Relaxed point defects in SnGe7 (P-43m)

Each is one defect in a periodic cell, named by the atoms that it adds and removes. Nearby atoms may have rearranged, and its site needn't be the most stable one. Unless it was free, the lattice is the bulk crystal's, which may come from another functional.

One Sn vacancy (Ge42Sn5, charge +2), loosely relaxed in r2SCAN+rVV10:
47
Lattice="-5.7724 -5.7724 5.7724 -5.7724 5.7724 5.7724 -5.7724 0 -11.5449" pbc="T T T"
Ge -8.661 0.065 -8.634
Ge -7.26 1.541 -7.241
Ge -8.68 -2.921 -5.822
Sn -11.546 0.015 -5.768
Sn -5.774 -0.004 -5.744
Ge -8.666 2.944 -5.72
Ge -10.226 -4.451 -4.533
Ge -13.046 -1.49 -4.264
Ge -7.298 -1.526 -4.295
Ge -10.02 1.482 -4.289
Ge -11.562 -2.953 -2.968
Ge -8.638 -0.017 -2.89
Ge -11.444 2.943 -2.923
Ge -5.758 2.874 -2.876
Ge -2.826 0.002 -2.813
Ge -7.286 -4.286 -1.543
Ge -10.026 -1.553 -1.549
Ge -4.314 -1.459 -1.507
Ge -7.252 1.482 -1.474
Ge -13.015 1.553 -1.549
Ge -10.021 4.328 -1.487
Ge -15.835 -1.391 -1.448
Sn -11.53 -0.019 -0.07
Ge -8.654 -2.918 -0.007
Ge -8.655 2.893 -0.004
Sn -5.775 0.001 0.064
Ge -10.024 -4.285 1.53
Ge -12.994 -1.47 1.504
Ge -7.279 -1.543 1.528
Ge -1.554 -1.505 1.536
Ge -10.053 1.484 1.469
Ge -7.285 4.323 1.484
Ge -4.29 1.563 1.557
Ge -14.481 0 2.796
Ge -5.74 -2.932 2.935
Ge -8.669 -0.021 2.881
Ge -11.554 2.875 2.867
Ge -5.851 2.968 2.936
Ge -10.007 -1.536 4.282
Ge -4.275 -1.495 4.275
Ge -7.276 1.478 4.273
Ge -7.071 -4.423 4.48
Sn -11.535 -0.015 5.729
Ge -8.655 2.921 5.698
Ge -8.616 -2.926 5.814
Ge -10.056 1.528 7.239
Ge -8.658 0.066 8.644

One Sn vacancy (Ge42Sn5, charge -2), loosely relaxed in r2SCAN+rVV10:
47
Lattice="-5.7724 -5.7724 5.7724 -5.7724 5.7724 5.7724 -5.7724 0 -11.5449" pbc="T T T"
Ge -7.326 1.557 -7.258
Ge -8.749 -3.016 -5.781
Sn -5.838 -0.01 -5.785
Ge -8.739 3.035 -5.803
Ge -10.233 -4.719 -4.534
Ge -7.325 -1.563 -4.309
Ge -13.027 -1.536 -4.286
Ge -10.053 1.542 -4.313
Ge -11.515 -3.046 -3.02
Ge -11.54 3.042 -3.012
Ge -14.414 0.002 -2.889
Ge -8.681 -0.008 -2.921
Ge -2.881 0.001 -2.859
Ge -5.758 2.877 -2.887
Ge -10.064 -1.57 -1.567
Ge -13.012 1.575 -1.588
Ge -7.254 -4.313 -1.505
Ge -4.299 -1.485 -1.503
Ge -7.266 1.454 -1.486
Ge -10.041 4.297 -1.501
Ge -16.021 -1.023 -1.234
Sn -11.54 0.007 -0.08
Ge -8.658 -2.906 -0.006
Ge -8.652 2.889 -0.002
Sn -5.769 0.001 0.074
Ge -1.298 -1.022 1.251
Ge -10.059 -4.315 1.497
Ge -13.009 -1.485 1.492
Ge -10.039 1.457 1.485
Ge -7.268 4.304 1.501
Ge -7.245 -1.572 1.56
Ge -4.306 1.581 1.576
Ge -14.429 -0.007 2.856
Ge -8.629 -0.007 2.917
Ge -2.903 0.023 2.887
Ge -11.554 2.874 2.878
Ge -5.797 -3.052 3.007
Ge -5.771 3.044 3.007
Ge -9.986 -1.563 4.303
Ge -4.287 -1.537 4.271
Ge -7.257 1.548 4.311
Ge -7.077 -4.725 4.542
Ge -8.56 -3.019 5.763
Sn -11.474 -0.007 5.776
Sn -5.769 -0.006 5.768
Ge -8.57 3.044 5.798
Ge -9.979 1.551 7.256

One Sn vacancy (Ge42Sn5, charge -4), loosely relaxed in r2SCAN+rVV10:
47
Lattice="-5.7724 -5.7724 5.7724 -5.7724 5.7724 5.7724 -5.7724 0 -11.5449" pbc="T T T"
Ge -8.533 -0.04 -8.763
Ge -10.002 -1.482 -7.309
Ge -7.318 1.546 -7.272
Sn -5.807 0.009 -5.779
Ge -8.785 2.986 -5.823
Ge -8.78 -2.99 -5.738
Ge -12.619 4.677 -4.694
Ge -10.433 -4.64 -4.64
Ge -7.302 -1.542 -4.304
Ge -10.056 1.511 -4.272
Ge -11.517 -2.984 -2.997
Ge -11.605 2.988 -3.002
Ge -5.772 -2.884 -2.882
Ge -8.661 -0.02 -2.887
Ge -2.769 0.052 -2.782
Ge -13.071 1.545 -1.557
Ge -7.287 -4.313 -1.53
Ge -10.076 -1.539 -1.531
Ge -4.229 -1.499 -1.492
Ge -7.252 1.466 -1.47
Ge -10.068 4.28 -1.529
Sn -11.584 -0.001 -0.058
Ge -8.656 -2.895 0
Ge -8.656 2.905 -0.003
Sn -5.724 -0.004 0.054
Ge -10.024 -4.316 1.526
Ge -13.084 -1.494 1.485
Ge -7.229 -1.54 1.529
Ge -10.058 1.469 1.468
Ge -7.246 4.28 1.523
Ge -4.24 1.546 1.552
Ge -14.545 0.054 2.778
Ge -11.542 -2.884 2.877
Ge -8.651 -0.023 2.88
Ge -5.789 -2.989 2.992
Ge -5.712 2.985 2.993
Ge -10.008 -1.545 4.3
Ge -7.258 1.508 4.265
Ge -6.874 -4.653 4.644
Ge -4.695 4.672 4.681
Ge -8.528 -2.994 5.732
Sn -11.506 0.007 5.773
Sn -5.77 -0.019 5.769
Ge -8.53 2.983 5.813
Ge -7.306 -1.484 7.303
Ge -9.99 1.54 7.267
Ge -8.776 -0.048 8.759

One Sn vacancy (Ge42Sn5, charge -1, atomic moments summing to 0.6 μB), loosely relaxed in r2SCAN+rVV10:
47
Lattice="-5.7724 -5.7724 5.7724 -5.7724 5.7724 5.7724 -5.7724 0 -11.5449" pbc="T T T"
Ge -7.325 1.546 -7.268
Ge -8.706 -2.998 -5.812
Sn -5.818 -0.003 -5.782
Ge -8.72 3.026 -5.803
Ge -10.183 -4.7 -4.601
Ge -7.314 -1.555 -4.317
Ge -13.016 -1.532 -4.285
Ge -10.039 1.546 -4.315
Ge -11.535 3.08 -3.063
Ge -11.521 -3.077 -3.049
Ge -14.412 -0.008 -2.883
Ge -8.668 -0.009 -2.916
Ge -5.753 2.87 -2.879
Ge -2.882 -0.023 -2.83
Ge -10.056 -1.591 -1.586
Ge -12.994 1.587 -1.633
Ge -7.269 -4.311 -1.52
Ge -4.326 -1.495 -1.493
Ge -7.26 1.452 -1.469
Ge -10.042 4.306 -1.513
Ge -15.981 -0.998 -1.172
Sn -11.545 0.001 -0.112
Ge -8.658 -2.916 -0.004
Ge -8.655 2.89 -0.002
Sn -5.765 0.004 0.108
Ge -1.352 -1.009 1.185
Ge -10.042 -4.314 1.517
Ge -12.988 -1.499 1.482
Ge -10.046 1.45 1.466
Ge -7.268 4.309 1.51
Ge -7.251 -1.59 1.58
Ge -4.316 1.598 1.621
Ge -14.426 -0.029 2.827
Ge -8.641 -0.01 2.91
Ge -2.905 0.009 2.883
Ge -11.561 2.867 2.87
Ge -5.786 -3.078 3.038
Ge -5.78 3.079 3.055
Ge -9.993 -1.558 4.308
Ge -4.294 -1.534 4.281
Ge -7.272 1.546 4.311
Ge -7.119 -4.708 4.605
Ge -8.592 -2.997 5.795
Sn -11.491 -0.006 5.772
Sn -5.77 0.013 5.771
Ge -8.599 3.025 5.793
Ge -9.985 1.536 7.267

One Sn vacancy (Ge42Sn5, charge -3, atomic moments summing to 0.6 μB), relaxed in r2SCAN+rVV10:
47
Lattice="-5.7724 -5.7724 5.7724 -5.7724 5.7724 5.7724 -5.7724 0 -11.5449" pbc="T T T"
Ge -8.536 -0.059 -8.775
Ge -7.302 1.516 -7.294
Ge -10.394 4.606 -6.838
Ge -8.733 -2.926 -5.781
Sn -5.773 0.012 -5.791
Ge -8.74 2.935 -5.824
Ge -10.376 -4.513 -4.677
Ge -7.281 -1.519 -4.307
Ge -10.046 1.501 -4.275
Ge -13.084 -1.455 -4.229
Ge -11.542 -2.962 -2.992
Ge -11.603 2.97 -3.012
Ge -8.662 -0.025 -2.883
Ge -5.766 2.881 -2.887
Ge -2.753 0.029 -2.749
Ge -13.079 1.546 -1.57
Ge -7.306 -4.321 -1.548
Ge -10.078 -1.538 -1.521
Ge -4.239 -1.52 -1.485
Ge -7.246 1.461 -1.465
Ge -10.07 4.266 -1.546
Sn -11.604 0.003 -0.062
Ge -8.655 -2.905 -0.001
Ge -8.656 2.901 -0.003
Sn -5.705 0.002 0.055
Ge -10.003 -4.321 1.545
Ge -13.07 -1.52 1.476
Ge -7.229 -1.535 1.516
Ge -10.061 1.461 1.46
Ge -7.243 4.27 1.54
Ge -4.232 1.55 1.564
Ge -14.555 0.025 2.746
Ge -8.651 -0.025 2.878
Ge -11.547 2.881 2.881
Ge -5.777 -2.963 2.985
Ge -5.712 2.973 3.006
Ge -4.23 -1.459 4.222
Ge -10.029 -1.521 4.302
Ge -7.264 1.501 4.268
Ge -6.921 -4.52 4.682
Ge -8.573 -2.928 5.771
Sn -11.536 0.009 5.784
Sn -5.77 -0.021 5.769
Ge -8.574 2.932 5.814
Ge -6.923 4.599 6.84
Ge -10.012 1.518 7.288
Ge -8.779 -0.059 8.77

One Ge vacancy (Ge41Sn6, charge +2), loosely relaxed in r2SCAN+rVV10:
47
Lattice="-5.7724 -5.7724 5.7724 -5.7724 5.7724 5.7724 -5.7724 0 -11.5449" pbc="T T T"
Ge -7.185 -1.371 -10.095
Ge -7.294 1.491 -7.25
Ge -8.74 -2.978 -5.885
Sn -5.806 -0.062 -5.775
Ge -8.68 2.897 -5.743
Sn -10.658 -4.925 -4.936
Ge -7.349 -1.588 -4.323
Ge -10.042 1.453 -4.299
Ge -11.639 -2.999 -3.009
Ge -11.478 2.923 -2.952
Ge -8.657 -0.057 -2.904
Ge -5.773 2.837 -2.898
Ge -2.852 -0.047 -2.83
Ge -7.342 -4.315 -1.59
Ge -10.059 -1.618 -1.599
Ge -13.042 1.52 -1.586
Ge -4.325 -1.496 -1.508
Ge -7.269 1.456 -1.502
Ge -10.037 4.261 -1.489
Ge -15.848 -1.342 -1.355
Sn -11.563 -0.063 -0.124
Ge -8.694 -2.959 -0.036
Sn -5.792 -0.013 0.046
Ge -8.652 2.852 -0.004
Ge -10.075 1.437 1.445
Ge -10.045 -4.337 1.514
Ge -7.315 -1.558 1.486
Ge -12.994 -1.526 1.465
Ge -7.275 4.295 1.48
Ge -4.32 1.56 1.56
Ge -14.503 -0.083 2.772
Ge -11.577 2.836 2.842
Ge -5.782 -2.939 2.885
Ge -8.696 -0.046 2.863
Ge -2.894 0.029 2.864
Ge -5.836 2.982 2.971
Ge -4.31 -1.512 4.227
Ge -10.056 -1.544 4.264
Ge -7.301 1.475 4.253
Ge -7.167 -4.364 4.431
Sn -11.57 -0.008 5.707
Sn -5.793 -0.005 5.745
Ge -8.617 2.941 5.716
Ge -8.685 -2.909 5.801
Ge -7.311 -1.492 7.248
Ge -10.061 1.531 7.21
Ge -8.705 0.036 8.623

One Ge vacancy (Ge41Sn6, charge -2), relaxed in r2SCAN+rVV10:
47
Lattice="-5.7724 -5.7724 5.7724 -5.7724 5.7724 5.7724 -5.7724 0 -11.5449" pbc="T T T"
Ge -7.035 -1.261 -10.12
Ge -8.64 -0.014 -8.666
Ge -7.31 1.5 -7.256
Ge -8.859 -3.089 -5.849
Sn -5.802 -0.053 -5.779
Ge -8.677 2.892 -5.774
Sn -10.845 -5.077 -5.075
Ge -7.381 -1.619 -4.373
Ge -10.06 1.48 -4.285
Ge -11.635 -3.098 -3.101
Ge -5.824 -2.908 -2.914
Ge -8.682 -0.074 -2.925
Ge -5.771 2.843 -2.9
Ge -11.552 2.893 -2.906
Ge -2.791 0.016 -2.793
Ge -7.377 -4.365 -1.612
Ge -10.13 -1.632 -1.638
Ge -13.058 1.495 -1.566
Ge -4.278 -1.506 -1.503
Ge -7.273 1.435 -1.499
Ge -10.034 4.236 -1.492
Ge -15.87 -1.25 -1.252
Ge -8.703 -2.93 -0.07
Sn -11.582 -0.07 -0.088
Sn -5.747 0.012 0.039
Ge -8.652 2.859 0.015
Ge -7.302 -1.518 1.448
Ge -10.093 1.447 1.449
Ge -10.036 -4.334 1.511
Ge -13.037 -1.537 1.498
Ge -4.259 1.555 1.55
Ge -7.243 4.284 1.516
Ge -14.619 -0.064 2.69
Ge -5.829 -2.903 2.878
Ge -8.677 -0.005 2.865
Ge -5.744 3 3.006
Ge -4.292 -1.504 4.215
Ge -10.065 -1.512 4.264
Ge -7.265 1.51 4.279
Ge -7.048 -4.36 4.496
Ge -8.648 -2.901 5.729
Sn -11.559 0.02 5.728
Sn -5.777 -0.022 5.754
Ge -8.557 2.99 5.792
Ge -7.316 -1.497 7.244
Ge -10.043 1.541 7.238
Ge -8.688 -0.018 8.64

One Ge vacancy (Ge41Sn6, charge -4), loosely relaxed in r2SCAN+rVV10:
47
Lattice="-5.7724 -5.7724 5.7724 -5.7724 5.7724 5.7724 -5.7724 0 -11.5449" pbc="T T T"
Ge -8.602 -0.023 -8.651
Ge -7.185 1.556 -7.345
Ge -9.977 -1.543 -7.225
Sn -5.822 -0.035 -5.791
Ge -8.639 2.881 -5.809
Ge -8.974 -3.162 -5.527
Sn -11.124 -5.408 -5.405
Ge -12.895 4.39 -4.378
Ge -7.355 -1.556 -4.337
Ge -10.053 1.503 -4.283
Ge -12.965 -1.548 -4.228
Ge -11.278 -3.149 -3.18
Ge -5.827 -2.884 -2.89
Ge -14.413 -0.033 -2.869
Ge -8.669 -0.025 -2.882
Ge -2.859 0.014 -2.859
Ge -11.58 2.886 -2.87
Ge -7.354 -4.342 -1.568
Ge -10.121 -1.547 -1.555
Ge -10.02 4.324 -1.554
Ge -4.28 -1.506 -1.505
Ge -7.27 1.49 -1.494
Ge -15.902 -1.405 -1.392
Ge -13.131 1.554 -1.438
Ge -8.67 -2.877 -0.034
Sn -11.593 -0.028 -0.042
Sn -5.761 0.007 0.012
Ge -8.683 2.898 -0.014
Ge -10.063 -4.299 1.474
Ge -7.264 -1.509 1.493
Ge -13.118 -1.445 1.537
Ge -10.092 1.486 1.467
Ge -4.243 1.499 1.513
Ge -7.26 4.273 1.489
Ge -14.717 0.199 2.618
Ge -11.558 -2.873 2.862
Ge -5.773 -2.892 2.928
Ge -8.67 0.003 2.871
Ge -5.751 2.907 2.909
Ge -10.048 -1.507 4.285
Ge -7.262 1.491 4.275
Ge -7.138 -4.396 4.392
Sn -11.561 0.027 5.745
Ge -8.596 -2.896 5.76
Sn -5.762 -0.026 5.759
Ge -8.619 2.923 5.787
Ge -10.03 1.489 7.272

One Ge vacancy (Ge41Sn6, charge +1, atomic moments summing to 0.6 μB), loosely relaxed in r2SCAN+rVV10:
47
Lattice="-5.7724 -5.7724 5.7724 -5.7724 5.7724 5.7724 -5.7724 0 -11.5449" pbc="T T T"
Ge -7.178 -1.316 -10.122
Ge -7.299 1.505 -7.251
Ge -8.75 -2.997 -5.887
Sn -5.816 -0.063 -5.781
Ge -8.679 2.903 -5.766
Sn -10.641 -4.945 -4.948
Ge -7.356 -1.597 -4.331
Ge -4.271 1.428 -4.26
Ge -10.042 1.466 -4.312
Ge -11.631 -3.039 -3.044
Ge -11.497 2.928 -2.971
Ge -8.672 -0.061 -2.913
Ge -5.774 2.834 -2.898
Ge -2.852 -0.055 -2.831
Ge -7.349 -4.323 -1.593
Ge -10.087 -1.621 -1.611
Ge -13.043 1.518 -1.598
Ge -4.33 -1.505 -1.506
Ge -7.273 1.439 -1.501
Ge -10.047 4.255 -1.496
Ge -15.861 -1.265 -1.289
Sn -11.57 -0.056 -0.118
Ge -8.704 -2.951 -0.045
Ge -8.655 2.849 -0.005
Sn -5.78 -0.004 0.056
Ge -10.079 1.432 1.444
Ge -7.31 -1.56 1.487
Ge -12.998 -1.539 1.466
Ge -7.261 4.282 1.489
Ge -4.313 1.564 1.566
Ge -14.511 -0.089 2.76
Ge -11.58 2.84 2.845
Ge -5.784 -2.956 2.897
Ge -8.685 -0.034 2.869
Ge -2.896 0.027 2.874
Ge -5.796 3.005 3
Ge -4.31 -1.511 4.228
Ge -10.056 -1.541 4.265
Ge -7.284 1.49 4.259
Ge -7.177 -4.385 4.452
Sn -11.569 -0.001 5.712
Ge -8.608 2.955 5.729
Ge -8.682 -2.906 5.795
Sn -5.792 -0.01 5.75
Ge -7.305 -1.496 7.249
Ge -10.043 1.528 7.218
Ge -8.694 0.008 8.621

One Ge vacancy (Ge41Sn6, charge -1, atomic moments summing to 0.6 μB), relaxed in r2SCAN+rVV10:
47
Lattice="-5.7724 -5.7724 5.7724 -5.7724 5.7724 5.7724 -5.7724 0 -11.5449" pbc="T T T"
Ge -7.08 -1.263 -10.117
Ge -8.651 -0.006 -8.659
Ge -7.312 1.506 -7.249
Ge -8.816 -3.071 -5.861
Sn -5.818 -0.055 -5.777
Ge -8.683 2.899 -5.78
Sn -10.822 -5.068 -5.064
Ge -7.376 -1.618 -4.353
Ge -10.054 1.478 -4.298
Ge -11.634 -3.101 -3.094
Ge -8.686 -0.071 -2.921
Ge -5.774 2.843 -2.901
Ge -11.534 2.905 -2.93
Ge -2.809 -0.013 -2.803
Ge -7.367 -4.341 -1.602
Ge -10.125 -1.635 -1.635
Ge -13.047 1.499 -1.58
Ge -4.294 -1.504 -1.499
Ge -7.274 1.434 -1.503
Ge -10.05 4.251 -1.495
Ge -15.868 -1.24 -1.259
Ge -8.71 -2.934 -0.06
Sn -11.572 -0.064 -0.098
Sn -5.759 0.011 0.048
Ge -8.649 2.86 0.004
Ge -10.088 1.442 1.447
Ge -10.035 -4.342 1.517
Ge -13.022 -1.541 1.476
Ge -7.304 -1.533 1.466
Ge -7.241 4.286 1.505
Ge -4.275 1.553 1.558
Ge -14.568 -0.07 2.716
Ge -5.808 -2.926 2.885
Ge -8.677 -0.008 2.869
Ge -11.585 2.862 2.859
Ge -5.75 3.007 3.004
Ge -4.305 -1.51 4.229
Ge -10.06 -1.523 4.266
Ge -7.264 1.51 4.272
Ge -7.101 -4.364 4.483
Sn -11.558 0.02 5.721
Ge -8.662 -2.898 5.756
Sn -5.785 -0.018 5.757
Ge -8.564 2.989 5.773
Ge -7.307 -1.501 7.248
Ge -10.026 1.541 7.232
Ge -8.685 -0.021 8.631

One Ge vacancy (Ge41Sn6, charge -3, atomic moments summing to 0.6 μB), relaxed in r2SCAN+rVV10:
47
Lattice="-5.7724 -5.7724 5.7724 -5.7724 5.7724 5.7724 -5.7724 0 -11.5449" pbc="T T T"
Ge -7.01 -1.261 -10.216
Ge -7.304 1.507 -7.282
Ge -8.846 -3.059 -5.799
Sn -5.811 -0.04 -5.793
Ge -8.704 2.891 -5.8
Sn -10.804 -5.036 -5.038
Ge -7.357 -1.587 -4.358
Ge -10.066 1.48 -4.291
Ge -11.581 -3.058 -3.078
Ge -5.821 -2.907 -2.91
Ge -8.684 -0.059 -2.914
Ge -5.773 2.847 -2.909
Ge -11.573 2.9 -2.929
Ge -2.802 0.016 -2.808
Ge -7.357 -4.358 -1.588
Ge -10.131 -1.589 -1.595
Ge -13.075 1.509 -1.554
Ge -4.274 -1.514 -1.51
Ge -7.275 1.443 -1.5
Ge -10.043 4.24 -1.508
Ge -15.969 -1.265 -1.245
Ge -8.696 -2.915 -0.057
Sn -11.6 -0.052 -0.069
Sn -5.751 -0.002 0.025
Ge -8.665 2.858 0.007
Ge -10.038 -4.334 1.498
Ge -13.063 -1.539 1.497
Ge -7.288 -1.525 1.464
Ge -10.092 1.447 1.456
Ge -4.256 1.535 1.525
Ge -7.253 4.267 1.508
Ge -14.604 -0.029 2.708
Ge -2.841 -0.03 2.838
Ge -5.822 -2.921 2.903
Ge -8.678 -0.016 2.865
Ge -5.739 2.962 2.97
Ge -4.267 -1.5 4.217
Ge -10.06 -1.524 4.269
Ge -7.272 1.5 4.266
Ge -7.036 -4.426 4.503
Ge -8.621 -2.918 5.725
Sn -11.557 0.009 5.738
Sn -5.781 -0.03 5.749
Ge -8.575 2.965 5.792
Ge -10.042 1.524 7.247
Ge -7.315 -1.492 7.267
Ge -8.721 -0.029 8.673

One interstitial Sn atom (Ge42Sn7, charge +2), loosely relaxed in r2SCAN+rVV10:
49
Lattice="-5.7724 -5.7724 5.7724 -5.7724 5.7724 5.7724 -5.7724 0 -11.5449" pbc="T T T"
Ge -7.329 1.342 -7.231
Ge -8.589 -2.884 -5.819
Sn -5.732 -0.05 -5.769
Ge -8.738 2.773 -5.733
Ge -9.805 -4.518 -4.494
Ge -7.228 -1.521 -4.283
Ge -13.008 4.253 -4.3
Ge -10.077 1.385 -4.223
Sn -11.413 -3.087 -3.059
Ge -5.749 -2.872 -2.865
Ge -8.591 -0.018 -2.876
Ge -2.842 -0.042 -2.917
Ge -5.701 2.817 -2.923
Ge -11.497 2.884 -2.925
Ge -7.226 -4.29 -1.512
Ge -4.245 -1.48 -1.511
Ge -12.917 -1.41 -1.474
Ge -12.975 1.503 -1.536
Ge -7.216 1.487 -1.508
Ge -10.023 4.255 -1.52
Ge -9.952 -1.474 -1.436
Ge -8.611 -2.939 0.024
Sn -5.753 -0.027 -0.028
Ge -8.59 2.904 -0.038
Sn -11.387 0.128 0.14
Ge -10 -4.343 1.473
Ge -12.971 -1.572 1.484
Ge -7.243 -1.496 1.469
Ge -4.255 1.428 1.451
Ge -7.205 4.278 1.459
Ge -9.899 1.611 1.597
Ge -5.76 2.811 2.793
Ge -5.779 -2.893 2.858
Ge -14.331 -0.079 2.88
Ge -2.909 -0.082 2.852
Ge -8.61 -0.025 2.892
Ge -7.249 -4.299 4.233
Ge -10.043 -1.513 4.235
Ge -4.327 4.205 4.211
Ge -4.28 -1.552 4.261
Ge -7.226 1.485 4.253
Ge -8.692 -2.947 5.703
Sn -11.507 -0.015 5.732
Sn -5.746 -0.018 5.726
Ge -8.613 2.897 5.719
Sn -5.778 5.719 5.698
Ge -7.33 -1.482 7.122
Ge -10.092 1.578 7.162
Ge -8.751 0.052 8.553

One interstitial Sn atom (Ge42Sn7, charge +4), relaxed in r2SCAN+rVV10:
49
Lattice="-5.7724 -5.7724 5.7724 -5.7724 5.7724 5.7724 -5.7724 0 -11.5449" pbc="T T T"
Sn -5.798 -0.016 -8.635
Ge -7.398 1.643 -7.181
Ge -8.598 -2.79 -5.905
Sn -5.706 0.009 -5.642
Ge -8.718 2.999 -5.61
Ge -9.914 -4.151 -4.326
Ge -7.283 -1.506 -4.27
Ge -10.028 1.463 -4.257
Ge -11.534 -2.772 -2.877
Ge -14.44 -0.009 -2.874
Ge -8.626 -0.002 -2.879
Ge -2.879 -0.019 -2.875
Ge -11.539 2.809 -2.875
Ge -15.795 -1.507 -1.491
Ge -10.007 -1.457 -1.464
Ge -4.313 -1.478 -1.52
Ge -13.045 1.456 -1.492
Ge -7.215 1.482 -1.502
Ge -7.219 -4.215 -1.45
Ge -9.884 4.184 -1.381
Ge -8.607 -2.838 0.005
Sn -11.498 0.027 -0.005
Sn -5.74 -0.008 0.024
Ge -8.513 2.768 0.118
Ge -9.981 -4.177 1.526
Ge -12.954 -1.456 1.517
Ge -7.253 -1.466 1.496
Ge -10.034 1.467 1.537
Ge -4.31 1.561 1.465
Ge -7.215 4.306 1.533
Ge -11.518 -2.868 2.914
Ge -5.788 -2.879 2.874
Ge -14.306 0.034 2.908
Ge -8.648 -0.032 2.894
Ge -3.007 0.026 2.888
Ge -11.529 2.882 2.859
Ge -5.775 2.887 2.924
Ge -7.264 1.469 4.25
Ge -7.312 -4.191 4.271
Ge -10.033 -1.466 4.298
Ge -4.354 -1.472 4.274
Ge -8.795 2.751 5.67
Ge -8.679 -2.846 5.785
Sn -11.554 -0.005 5.756
Sn -5.796 0.032 5.791
Ge -7.412 4.175 7.157
Ge -7.283 -1.454 7.256
Ge -10.08 1.471 7.3
Sn -11.586 0.001 11.444

One interstitial Sn atom (Ge42Sn7, charge -2), loosely relaxed in r2SCAN+rVV10:
49
Lattice="-5.7724 -5.7724 5.7724 -5.7724 5.7724 5.7724 -5.7724 0 -11.5449" pbc="T T T"
Ge -7.128 1.373 -7.453
Ge -9.998 4.201 -7.302
Ge -8.593 -2.598 -5.951
Ge -8.557 2.655 -5.972
Sn -5.636 0.019 -5.828
Sn -11.053 5.458 -5.307
Ge -10.661 -3.531 -4.933
Ge -7.186 -1.394 -4.282
Ge -10.042 1.497 -4.313
Ge -13.024 4.188 -4.255
Ge -9.198 4.779 -3.398
Ge -8.666 0.026 -2.875
Ge -11.558 -2.693 -2.812
Ge -5.658 -2.691 -2.781
Ge -2.65 0.132 -2.843
Ge -11.656 2.679 -2.812
Ge -5.662 2.729 -2.836
Ge -4.1 -1.316 -1.51
Ge -13.205 1.403 -1.463
Ge -10.118 -1.294 -1.353
Ge -7.234 1.434 -1.44
Ge -10.148 3.968 -1.369
Ge -7.243 -3.925 -1.324
Sn -5.706 -0.017 0.04
Ge -8.683 -2.661 0.138
Ge -8.626 2.789 0.096
Sn -11.757 0.08 0.23
Ge -12.961 -1.91 1.42
Ge -4.243 1.616 1.386
Ge -9.903 -4.306 1.498
Ge -7.244 4.291 1.495
Ge -7.24 -1.377 1.622
Ge -10.088 1.527 1.609
Sn -14.061 1.353 2.16
Ge -2.835 0.091 2.664
Ge -5.765 2.881 2.872
Ge -5.774 -2.83 2.955
Ge -8.665 0.068 2.96
Ge -4.237 -1.269 4.09
Ge -10.028 -1.474 4.269
Ge -7.258 1.525 4.313
Ge -6.941 -4.39 4.534
Ge -8.55 -2.837 5.71
Sn -11.611 0.029 5.692
Sn -5.765 -0.004 5.764
Ge -8.652 2.928 5.751
Ge -10.161 1.578 7.202
Ge -7.334 -1.369 7.317
Ge -8.836 0.058 8.611

One interstitial Sn atom (Ge42Sn7, charge -4), loosely relaxed in r2SCAN+rVV10:
49
Lattice="-5.7724 -5.7724 5.7724 -5.7724 5.7724 5.7724 -5.7724 0 -11.5449" pbc="T T T"
Ge -8.54 0.054 -8.695
Ge -8.083 2.186 -7.372
Sn -6.016 0.204 -6.09
Ge -8.706 -2.855 -5.766
Ge -7.777 2.182 -4.899
Ge -7.266 -1.397 -4.354
Ge -10.203 -4.228 -4.257
Ge -12.933 -1.357 -4.337
Ge -4.352 1.341 -4.345
Ge -10.02 1.371 -4.249
Ge -5.817 -2.841 -2.951
Ge -2.847 0.007 -2.961
Ge -11.51 2.908 -3.01
Ge -5.837 2.681 -2.861
Ge -11.745 -2.873 -2.787
Ge -8.825 -0.21 -2.787
Ge -4.259 -1.483 -1.603
Ge -13.047 1.594 -1.589
Ge -7.409 1.359 -1.471
Ge -10.157 4.27 -1.473
Ge -7.363 -4.059 -1.413
Ge -10.193 -1.62 -1.341
Sn -5.784 -0.061 -0.082
Sn -11.738 -0.029 -0.014
Ge -8.707 2.902 -0.024
Ge -8.725 -2.819 0.2
Sn -14.362 -1.146 0.569
Ge -7.267 4.334 1.338
Ge -4.242 1.406 1.365
Ge -10.132 1.491 1.421
Ge -7.281 -1.393 1.562
Ge -12.205 -0.763 2.597
Ge -5.78 2.887 2.628
Ge -5.766 -2.86 2.829
Ge -8.731 0.046 2.925
Ge -14.554 0.11 3.036
Ge -7.206 -4.3 4.243
Ge -4.223 -1.474 4.173
Ge -7.244 1.581 4.156
Ge -9.967 -1.648 4.294
Sn -11.547 0.027 5.576
Sn -5.72 0.062 5.61
Ge -8.632 2.947 5.669
Ge -8.518 -2.891 5.808
Ge -10.094 1.582 7.083
Ge -7.207 4.335 7.147
Ge -8.653 0.16 8.448
Ge -9.867 -1.605 9.645
Sn -11.386 -0.117 11.342

One interstitial Sn atom (Ge42Sn7, charge -1, atomic moments summing to 0.5 μB), loosely relaxed in r2SCAN+rVV10:
49
Lattice="-5.7724 -5.7724 5.7724 -5.7724 5.7724 5.7724 -5.7724 0 -11.5449" pbc="T T T"
Ge -7.16 1.389 -7.473
Ge -10.025 4.224 -7.281
Ge -8.639 -2.578 -5.972
Ge -8.573 2.669 -5.978
Sn -5.635 0.035 -5.869
Sn -11.525 0.028 -5.783
Ge -10.254 -3.64 -4.515
Ge -7.208 -1.367 -4.327
Ge -10.049 1.532 -4.296
Ge -13.005 4.212 -4.277
Ge -9.305 4.594 -3.527
Ge -5.634 -2.652 -2.861
Ge -8.665 0.041 -2.897
Ge -2.678 0.103 -2.874
Ge -5.66 2.734 -2.858
Ge -11.671 -2.616 -2.846
Ge -11.679 2.699 -2.789
Ge -4.115 -1.315 -1.501
Ge -7.234 1.445 -1.46
Ge -10.122 -1.307 -1.414
Ge -13.217 1.413 -1.422
Ge -10.126 3.971 -1.368
Ge -7.023 -3.842 -1.222
Sn -5.725 -0.004 0.03
Ge -8.692 -2.668 0.1
Ge -8.627 2.779 0.09
Sn -11.714 0.052 0.199
Sn -17.004 -0.105 0.285
Ge -12.939 -1.905 1.399
Ge -4.254 1.597 1.4
Ge -9.91 -4.302 1.477
Ge -7.236 4.276 1.489
Ge -7.263 -1.374 1.597
Ge -10.079 1.513 1.599
Sn -14.093 1.099 2.568
Ge -2.847 0.066 2.663
Ge -5.774 -2.824 2.914
Ge -5.763 2.885 2.877
Ge -8.663 0.067 2.963
Ge -4.266 -1.274 4.09
Ge -10.027 -1.488 4.247
Ge -7.254 1.527 4.303
Ge -7.039 -4.338 4.416
Ge -8.591 -2.85 5.707
Sn -11.542 0 5.742
Ge -8.642 2.922 5.744
Ge -7.375 -1.336 7.245
Ge -10.11 1.562 7.233
Ge -8.81 0.044 8.643
